Relaxed structures from a DFT study of interstitial N in ZrO2 (P21/c)

They can include metastable forms and reference structures, such as a clean host or a free molecule. Learned potentials proposed many of the starting structures, and made any amorphous part.

A periodic cell (NO192Zr96, charge +1), relaxed in r2SCAN:
289
Lattice="12.0494 0 -10.5175 -14.5882 -5.2251 -5.2588 -8.5635 10.4501 -10.5175" pbc="T T T"
Zr -10.206 5.442 -24.766
O -6.619 6.564 -23.783
O -11.297 3.885 -23.544
O -4.276 6.127 -22.873
O -9.45 6.098 -22.846
Zr -12.87 5.01 -22.56
Zr -7.72 5.009 -22.563
Zr -5.482 7.626 -22.142
O -8.902 3.479 -21.861
O -7.066 1.28 -21.151
O -7.058 6.501 -21.156
O -1.905 6.489 -21.148
O -11.736 3.963 -20.919
O -6.581 3.963 -20.918
O -1.422 9.174 -20.911
O -4.732 1.738 -20.221
O -9.904 1.774 -20.203
O -9.887 6.975 -20.216
O -4.73 6.95 -20.222
O 0.421 6.964 -20.21
Zr -13.315 2.838 -19.932
Zr -8.155 2.839 -19.931
Zr -3.005 2.835 -19.926
Zr -3.009 8.055 -19.92
Zr 2.151 8.061 -19.923
Zr -5.919 0.227 -19.508
Zr -5.919 5.446 -19.508
Zr -0.774 5.443 -19.51
Zr -16.232 5.454 -19.519
Zr -11.071 5.451 -19.514
O -4.192 4.346 -19.211
O -14.514 4.356 -19.214
O -9.337 4.366 -19.229
O 0.966 9.577 -19.219
O -2.341 1.347 -18.519
O -7.49 1.352 -18.519
O -12.651 6.575 -18.525
O -7.495 6.571 -18.523
O -2.346 6.567 -18.515
O 2.809 6.579 -18.515
O -7.015 -1.353 -18.296
O -17.328 3.88 -18.291
O -12.182 3.893 -18.29
O -7.016 3.883 -18.286
O -1.86 3.884 -18.288
O -1.865 9.109 -18.285
O -10.329 0.867 -17.585
O -5.17 0.876 -17.584
O -0.01 0.88 -17.596
O -10.325 6.093 -17.587
O -5.169 6.103 -17.587
O -0.026 6.104 -17.589
O 5.12 6.067 -17.557
O -15.463 6.188 -17.623
Zr -8.587 -0.212 -17.312
Zr -3.442 -0.219 -17.301
Zr -18.938 4.96 -17.308
Zr -13.759 5.017 -17.311
Zr -8.586 5.004 -17.304
Zr -3.44 5.007 -17.299
Zr 1.69 5.027 -17.306
Zr -11.509 2.402 -16.884
Zr -6.354 2.395 -16.875
Zr -1.202 2.398 -16.877
Zr -11.496 7.601 -16.883
Zr -6.358 7.617 -16.88
Zr -1.209 7.627 -16.875
Zr 3.951 7.623 -16.873
O -4.63 -1.74 -16.593
O -14.952 3.52 -16.587
O -9.775 3.485 -16.599
O -4.628 3.491 -16.584
O 0.54 3.478 -16.597
O -4.631 8.715 -16.585
O 0.524 8.719 -16.588
O -2.794 -3.963 -15.894
O -13.087 1.278 -15.899
O -7.934 1.269 -15.893
O -2.779 1.271 -15.89
O 2.384 1.251 -15.917
O -13.111 6.514 -15.9
O -7.938 6.495 -15.891
O -2.78 6.497 -15.886
O 2.37 6.495 -15.886
O -7.449 -1.265 -15.665
O -2.306 -1.269 -15.662
O -17.766 3.945 -15.658
O -12.609 3.97 -15.666
O -7.452 3.958 -15.655
O -2.296 3.958 -15.66
O 2.856 3.962 -15.677
O -7.461 9.18 -15.66
O -2.303 9.186 -15.66
O -5.607 -3.485 -14.962
O -0.473 -3.485 -14.961
O -15.905 1.736 -14.97
O -10.761 1.749 -14.963
O -5.608 1.739 -14.951
O -0.452 1.737 -14.961
O -15.896 6.929 -15.034
O -10.773 6.966 -14.958
O -5.608 6.955 -14.957
O -0.452 6.967 -14.96
O 4.628 1.898 -14.881
Zr -9.026 -2.397 -14.69
Zr -3.878 -2.393 -14.672
Zr 1.25 -2.39 -14.653
Zr -19.338 2.827 -14.664
Zr -14.182 2.837 -14.679
Zr -9.023 2.826 -14.676
Zr -3.877 2.834 -14.672
Zr 1.277 2.811 -14.665
Zr 6.435 2.837 -14.673
Zr -9.029 8.054 -14.673
Zr -3.876 8.05 -14.674
Zr -11.944 0.223 -14.268
Zr 3.605 0.182 -14.319
Zr -6.792 0.217 -14.247
Zr -1.649 0.221 -14.248
Zr -17.096 5.437 -14.248
Zr -11.931 5.429 -14.247
Zr -6.792 5.442 -14.245
Zr -1.634 5.445 -14.247
Zr 3.523 5.46 -14.246
O -10.213 -0.872 -13.986
O -5.065 -0.872 -13.956
O 0.076 -0.874 -13.966
O 0.097 4.346 -13.968
O -20.516 4.358 -13.968
O -10.209 4.352 -13.966
O 5.29 4.42 -14.013
O -5.083 9.556 -13.961
O -15.373 4.339 -13.948
O -5.067 4.346 -13.95
O -3.214 -3.878 -13.262
O -8.37 1.34 -13.263
O -3.221 1.347 -13.26
O 1.962 1.325 -13.293
O 7.079 1.327 -13.287
O -13.518 1.35 -13.27
O -13.518 6.561 -13.258
O -8.375 6.562 -13.261
O -3.22 6.564 -13.256
O 1.942 6.578 -13.263
O -13.034 -1.339 -13.045
O -7.891 -1.348 -13.037
O -2.737 -1.34 -13.031
O 2.416 -1.348 -13.039
O -18.19 3.879 -13.029
O -13.039 3.884 -13.03
O -7.889 3.867 -13.019
O -2.735 3.883 -13.032
O 2.428 3.878 -13.049
O -7.899 9.098 -13.031
O 4.289 0.849 -12.363
O -6.037 -4.347 -12.336
O -16.34 0.884 -12.338
O -11.196 0.87 -12.34
O -6.053 0.869 -12.304
O -0.883 0.883 -12.338
O 9.409 0.869 -12.337
O -11.196 6.086 -12.326
O -6.054 6.084 -12.314
O -0.878 6.109 -12.337
Zr -14.602 -0.202 -12.056
Zr -9.473 -0.222 -12.066
Zr 0.86 -0.21 -12.061
Zr 0.852 5.006 -12.053
Zr -4.31 -0.214 -12.041
Zr 6.003 -0.243 -12.025
Zr -14.622 4.995 -12.034
Zr -9.461 4.999 -12.038
Zr -4.315 5.002 -12.039
Zr 3.102 2.369 -11.663
Zr -7.223 -2.839 -11.635
Zr -2.066 -2.826 -11.623
Zr -17.536 2.392 -11.617
Zr -12.374 2.394 -11.623
Zr -7.237 2.387 -11.606
Zr -2.07 2.398 -11.627
Zr 8.231 2.394 -11.622
Zr -12.367 7.612 -11.604
Zr -7.244 7.607 -11.615
Zr -2.078 7.615 -11.621
O 4.829 3.471 -11.371
O -10.65 -1.745 -11.345
O -5.504 -1.728 -11.325
O -0.337 -1.733 -11.341
O 4.799 -1.727 -11.286
O -15.813 3.499 -11.321
O -10.639 3.475 -11.336
O -5.506 3.467 -11.317
O -0.343 3.498 -11.34
O -10.647 8.708 -11.329
O -5.509 8.682 -11.33
O 1.513 1.277 -10.654
O -8.805 -3.951 -10.636
O -3.649 -3.949 -10.634
O -8.803 1.249 -10.638
O -13.952 1.275 -10.636
O -3.648 1.275 -10.629
O 6.663 1.264 -10.637
O -8.81 6.484 -10.628
O -3.653 6.492 -10.629
O -13.46 -1.261 -10.41
O -8.325 -1.274 -10.41
O -3.17 -1.262 -10.405
O 1.988 -1.262 -10.405
O -8.322 3.949 -10.388
O -13.475 3.952 -10.401
O -3.173 3.96 -10.406
O 1.995 3.962 -10.421
O -8.324 9.178 -10.4
O -11.644 -3.491 -9.706
O -6.475 -3.484 -9.716
O -11.621 1.739 -9.703
O -1.31 1.747 -9.711
O 3.843 1.727 -9.73
O -6.494 6.974 -9.68
O -6.504 1.732 -9.602
Zr -15.037 -2.381 -9.406
Zr -9.931 -2.404 -9.435
Zr -4.747 -2.388 -9.421
Zr 0.416 -2.392 -9.423
Zr -9.897 2.829 -9.41
Zr -4.754 2.843 -9.415
Zr 0.424 2.843 -9.433
Zr -7.688 0.15 -9.026
Zr -12.82 0.226 -8.997
Zr -2.475 0.226 -9.017
Zr 2.646 0.224 -9
Zr 7.798 0.22 -8.992
Zr -7.665 5.448 -8.984
Zr -2.504 5.446 -8.995
O -16.238 -0.868 -8.703
O -11.084 -0.859 -8.721
O -5.911 -0.854 -8.667
O -0.765 -0.863 -8.714
O 4.365 -0.881 -8.689
O -11.087 4.355 -8.71
O -5.921 4.377 -8.716
O -0.776 4.351 -8.707
O -9.284 -3.912 -8.012
O 1.068 1.349 -8.016
O 6.22 1.343 -8.011
O -9.164 1.353 -8.004
O -4.075 1.352 -8.004
O -4.091 6.563 -7.997
O -8.791 -1.378 -7.794
O -3.555 -1.357 -7.776
O -13.91 -1.342 -7.775
O 1.547 -1.343 -7.772
O -8.773 3.901 -7.766
O -3.6 3.884 -7.78
O -12.083 -4.368 -7.071
O -1.763 0.877 -7.077
O 3.394 0.884 -7.08
O -7.028 0.641 -6.869
Zr -10.355 -0.227 -6.788
Zr -0.027 -0.219 -6.788
Zr 5.116 -0.22 -6.787
Zr -5.007 -0.143 -6.802
Zr -5.178 5.01 -6.788
Zr -8.25 -2.908 -6.382
Zr -13.264 -2.838 -6.362
Zr -2.899 2.436 -6.358
Zr 2.197 2.394 -6.376
Zr -8.162 2.488 -6.319
O -11.54 -1.745 -6.089
O -1.223 -1.733 -6.072
O -6.595 -1.549 -6.088
O -6.334 3.391 -6.149
O -1.192 3.51 -6.066
N -6.824 -0.191 -5.637
O -9.722 -3.994 -5.372
O -4.44 1.322 -5.379
O 0.628 1.271 -5.383
O -4.107 -1.276 -5.154
O -4.045 3.984 -5.154
O -9.253 -1.325 -5.149
O -2.166 1.748 -4.432
Zr -5.598 -2.453 -4.101
Zr -3.371 0.231 -3.732
Zr 1.759 0.214 -3.734
O -1.659 -0.879 -3.449
O -6.838 -1.031 -3.341
O 0.191 1.342 -2.746
O -4.461 -1.357 -2.51
Zr -0.904 -0.222 -1.525

A periodic cell (NO192Zr96, charge -1), relaxed in r2SCAN:
289
Lattice="12.0494 0 -10.5175 -14.5882 -5.2251 -5.2588 -8.5635 10.4501 -10.5175" pbc="T T T"
Zr -10.208 5.443 -24.766
O -6.622 6.564 -23.789
O -11.302 3.881 -23.547
O -9.451 6.103 -22.851
O -4.287 6.122 -22.869
Zr -12.878 5.005 -22.554
Zr -7.72 5.008 -22.568
Zr -5.482 7.619 -22.132
O -8.912 3.494 -21.849
O -7.06 1.274 -21.155
O -7.06 6.495 -21.156
O -1.915 6.5 -21.143
O -11.733 3.958 -20.916
O -6.582 3.959 -20.922
O -1.426 9.18 -20.915
O -9.881 1.726 -20.227
O -4.733 1.741 -20.223
O -4.734 6.95 -20.212
O -9.891 6.96 -20.219
O 0.415 6.966 -20.222
Zr -13.307 2.83 -19.932
Zr -8.16 2.834 -19.935
Zr -3.004 2.838 -19.938
Zr -3.009 8.06 -19.917
Zr 2.142 8.059 -19.938
Zr -5.92 0.223 -19.512
Zr -16.229 5.433 -19.498
Zr -11.083 5.448 -19.499
Zr -5.924 5.442 -19.507
Zr -0.769 5.45 -19.51
O -9.352 4.346 -19.22
O -4.195 4.347 -19.218
O -14.479 4.358 -19.245
O 0.962 9.581 -19.22
O -7.5 1.342 -18.527
O -2.347 1.347 -18.525
O -12.659 6.563 -18.511
O -7.498 6.566 -18.524
O -2.345 6.565 -18.513
O 2.806 6.572 -18.526
O -7.018 -1.345 -18.29
O -17.34 3.856 -18.3
O -12.172 3.874 -18.285
O -7.022 3.878 -18.293
O -1.864 3.881 -18.292
O -1.863 9.104 -18.285
O -10.321 0.876 -17.593
O -5.173 0.875 -17.592
O -0.021 0.873 -17.589
O -15.575 5.929 -17.556
O -10.323 6.105 -17.591
O -5.173 6.094 -17.585
O -0.018 6.097 -17.587
O 5.143 6.119 -17.607
Zr -8.597 -0.226 -17.301
Zr -3.443 -0.222 -17.305
Zr -18.882 5.022 -17.308
Zr -13.763 4.991 -17.292
Zr -8.603 5.006 -17.304
Zr -3.441 5.002 -17.302
Zr 1.713 5.005 -17.302
Zr -11.518 2.389 -16.874
Zr -6.361 2.391 -16.883
Zr -1.204 2.39 -16.883
Zr -11.533 7.621 -16.874
Zr -6.359 7.617 -16.878
Zr -1.204 7.615 -16.875
Zr 3.949 7.619 -16.883
O -4.632 -1.737 -16.592
O -14.908 3.429 -16.607
O -9.785 3.485 -16.592
O -4.628 3.482 -16.595
O 0.527 3.483 -16.597
O -4.627 8.706 -16.589
O 0.532 8.7 -16.599
O -2.789 -3.959 -15.89
O -13.084 1.247 -15.89
O -7.932 1.266 -15.897
O -2.781 1.267 -15.896
O 2.385 1.273 -15.902
O -13.017 6.409 -15.856
O -7.931 6.49 -15.894
O -2.78 6.487 -15.891
O 2.376 6.495 -15.895
O -7.453 -1.27 -15.661
O -2.305 -1.27 -15.662
O -17.75 3.959 -15.667
O -7.454 3.954 -15.665
O -2.3 3.951 -15.663
O 2.848 3.962 -15.655
O -7.449 9.183 -15.66
O -2.301 9.174 -15.66
O -12.604 3.914 -15.648
O -5.606 -3.488 -14.955
O -0.461 -3.498 -14.968
O -15.918 1.733 -14.96
O -10.754 1.727 -14.961
O -5.607 1.737 -14.965
O -0.451 1.733 -14.965
O 4.734 1.684 -14.994
O -15.864 6.931 -15.007
O -10.744 6.967 -14.951
O -5.61 6.965 -14.958
O -0.453 6.962 -14.956
Zr -9.027 -2.397 -14.669
Zr -3.877 -2.395 -14.674
Zr 1.266 -2.397 -14.672
Zr -19.33 2.84 -14.68
Zr -14.182 2.821 -14.67
Zr -9.032 2.833 -14.677
Zr -3.878 2.829 -14.676
Zr 1.284 2.822 -14.679
Zr 6.434 2.829 -14.677
Zr -9.034 8.058 -14.677
Zr -3.879 8.053 -14.672
Zr -6.792 0.218 -14.255
Zr -1.641 0.217 -14.253
Zr -6.794 5.445 -14.254
Zr -1.635 5.437 -14.252
Zr -17.087 5.457 -14.269
Zr -11.944 0.214 -14.249
Zr 3.528 0.201 -14.238
Zr -11.95 5.442 -14.242
Zr 3.516 5.441 -14.248
O -10.216 -0.879 -13.955
O -5.064 -0.878 -13.966
O 0.077 -0.883 -13.956
O -20.527 4.346 -13.962
O -15.366 4.346 -13.971
O -10.21 4.347 -13.962
O 0.094 4.343 -13.969
O -5.06 4.352 -13.973
O -5.059 9.583 -13.97
O 5.228 4.324 -13.941
O 5.169 -0.957 -13.799
O -3.22 -3.883 -13.256
O -13.519 1.34 -13.263
O -8.369 1.343 -13.269
O -3.217 1.34 -13.269
O 1.944 1.331 -13.27
O 7.089 1.342 -13.262
O -8.363 6.571 -13.264
O -3.213 6.557 -13.268
O 1.937 6.562 -13.264
O -13.519 6.57 -13.243
O 2.399 -1.351 -13.01
O -13.042 -1.344 -13.028
O -7.886 -1.348 -13.031
O -2.738 -1.348 -13.034
O -18.191 3.888 -13.037
O -13.042 3.878 -13.026
O -7.884 3.886 -13.039
O -2.735 3.874 -13.035
O 2.416 3.872 -13.029
O -7.885 9.108 -13.029
O -6.049 -4.359 -12.313
O -16.345 0.879 -12.332
O -11.194 0.876 -12.329
O -6.039 0.873 -12.346
O -0.89 0.874 -12.335
O 4.277 0.905 -12.329
O 9.422 0.88 -12.33
O -11.185 6.105 -12.326
O -6.036 6.104 -12.338
O -0.894 6.079 -12.331
Zr -14.609 5.023 -12.055
Zr -4.308 5.009 -12.052
Zr -14.616 -0.217 -12.044
Zr -9.465 -0.222 -12.044
Zr -4.314 -0.226 -12.045
Zr 0.837 -0.226 -12.04
Zr 5.991 -0.237 -12.027
Zr -9.462 5.01 -12.047
Zr 0.842 4.995 -12.045
Zr -7.231 -2.829 -11.608
Zr -2.083 -2.834 -11.615
Zr -17.53 2.4 -11.626
Zr -12.38 2.395 -11.62
Zr -7.223 2.396 -11.638
Zr -2.075 2.389 -11.624
Zr 3.079 2.389 -11.617
Zr 8.228 2.389 -11.62
Zr -12.393 7.618 -11.637
Zr -7.219 7.623 -11.624
Zr -2.074 7.609 -11.625
O -5.494 3.497 -11.35
O -10.652 -1.736 -11.334
O -5.495 -1.75 -11.332
O -0.352 -1.741 -11.33
O 4.781 -1.715 -11.264
O -15.807 3.499 -11.335
O -10.652 3.491 -11.335
O -0.343 3.482 -11.336
O 4.8 3.498 -11.314
O -10.654 8.713 -11.339
O -5.491 8.722 -11.337
O -8.805 -3.956 -10.633
O -3.661 -3.955 -10.622
O -13.958 1.273 -10.636
O -8.808 1.279 -10.64
O -3.648 1.267 -10.644
O 1.503 1.265 -10.634
O 6.658 1.276 -10.62
O -8.8 6.499 -10.636
O -3.653 6.493 -10.638
O -13.475 -1.263 -10.401
O -8.326 -1.26 -10.41
O -3.172 -1.269 -10.414
O 1.975 -1.27 -10.39
O 1.982 3.948 -10.396
O -13.477 3.964 -10.403
O -8.324 3.963 -10.407
O -3.171 3.957 -10.403
O -8.325 9.181 -10.401
O -6.466 1.748 -9.765
O -11.634 -3.478 -9.697
O -6.497 -3.461 -9.66
O -11.634 1.745 -9.7
O -1.319 1.742 -9.708
O 3.831 1.731 -9.694
O -6.468 6.962 -9.712
Zr -15.05 -2.39 -9.414
Zr -9.894 -2.387 -9.41
Zr -4.758 -2.38 -9.39
Zr 0.403 -2.394 -9.412
Zr -9.904 2.841 -9.417
Zr -4.752 2.838 -9.425
Zr 0.406 2.83 -9.413
Zr -12.816 0.222 -8.99
Zr -2.505 0.215 -9.001
Zr 2.641 0.217 -8.984
Zr 7.794 0.222 -8.985
Zr -7.669 0.259 -9.006
Zr -2.513 5.445 -8.99
Zr -7.664 5.453 -8.996
O -5.921 -0.808 -8.752
O -16.241 -0.871 -8.706
O -11.093 -0.874 -8.703
O -0.766 -0.863 -8.713
O 4.366 -0.879 -8.679
O -5.941 4.344 -8.7
O -11.089 4.356 -8.705
O -0.781 4.35 -8.703
O -9.249 -3.869 -8.017
O 1.07 1.345 -8.004
O 6.218 1.342 -7.997
O -9.259 1.351 -8.009
O -4.062 1.369 -8.021
O -4.084 6.578 -8.009
O -13.918 -1.342 -7.774
O -8.757 -1.323 -7.782
O -3.561 -1.332 -7.809
O 1.547 -1.348 -7.767
O -8.761 3.891 -7.776
O -3.609 3.895 -7.769
O -6.846 1.051 -7.205
O -12.064 -4.353 -7.072
O -1.753 0.878 -7.074
O 3.391 0.872 -7.061
Zr -10.339 -0.226 -6.779
Zr -5.171 -0.189 -6.834
Zr -0.034 -0.223 -6.782
Zr 5.123 -0.22 -6.775
Zr -5.184 5.011 -6.783
O -5.897 -2.289 -6.511
Zr -13.257 -2.837 -6.365
Zr -8.044 -2.807 -6.358
Zr -8.092 2.395 -6.373
Zr -2.938 2.399 -6.365
Zr 2.209 2.393 -6.357
O -11.548 -1.737 -6.08
O -1.211 -1.748 -6.085
O -1.211 3.494 -6.074
O -6.39 3.542 -6.036
N -6.665 -1.244 -5.785
O -9.659 -3.944 -5.381
O -4.505 1.286 -5.381
O 0.63 1.27 -5.374
O -3.993 -1.255 -5.154
O -9.265 -1.267 -5.118
O -4.038 3.961 -5.141
O -2.186 1.747 -4.443
Zr -5.626 -2.337 -4.237
Zr -3.379 0.227 -3.736
Zr 1.776 0.221 -3.732
O -1.641 -0.861 -3.45
O 0.197 1.347 -2.744
O -4.473 -1.33 -2.528
Zr -0.903 -0.222 -1.528
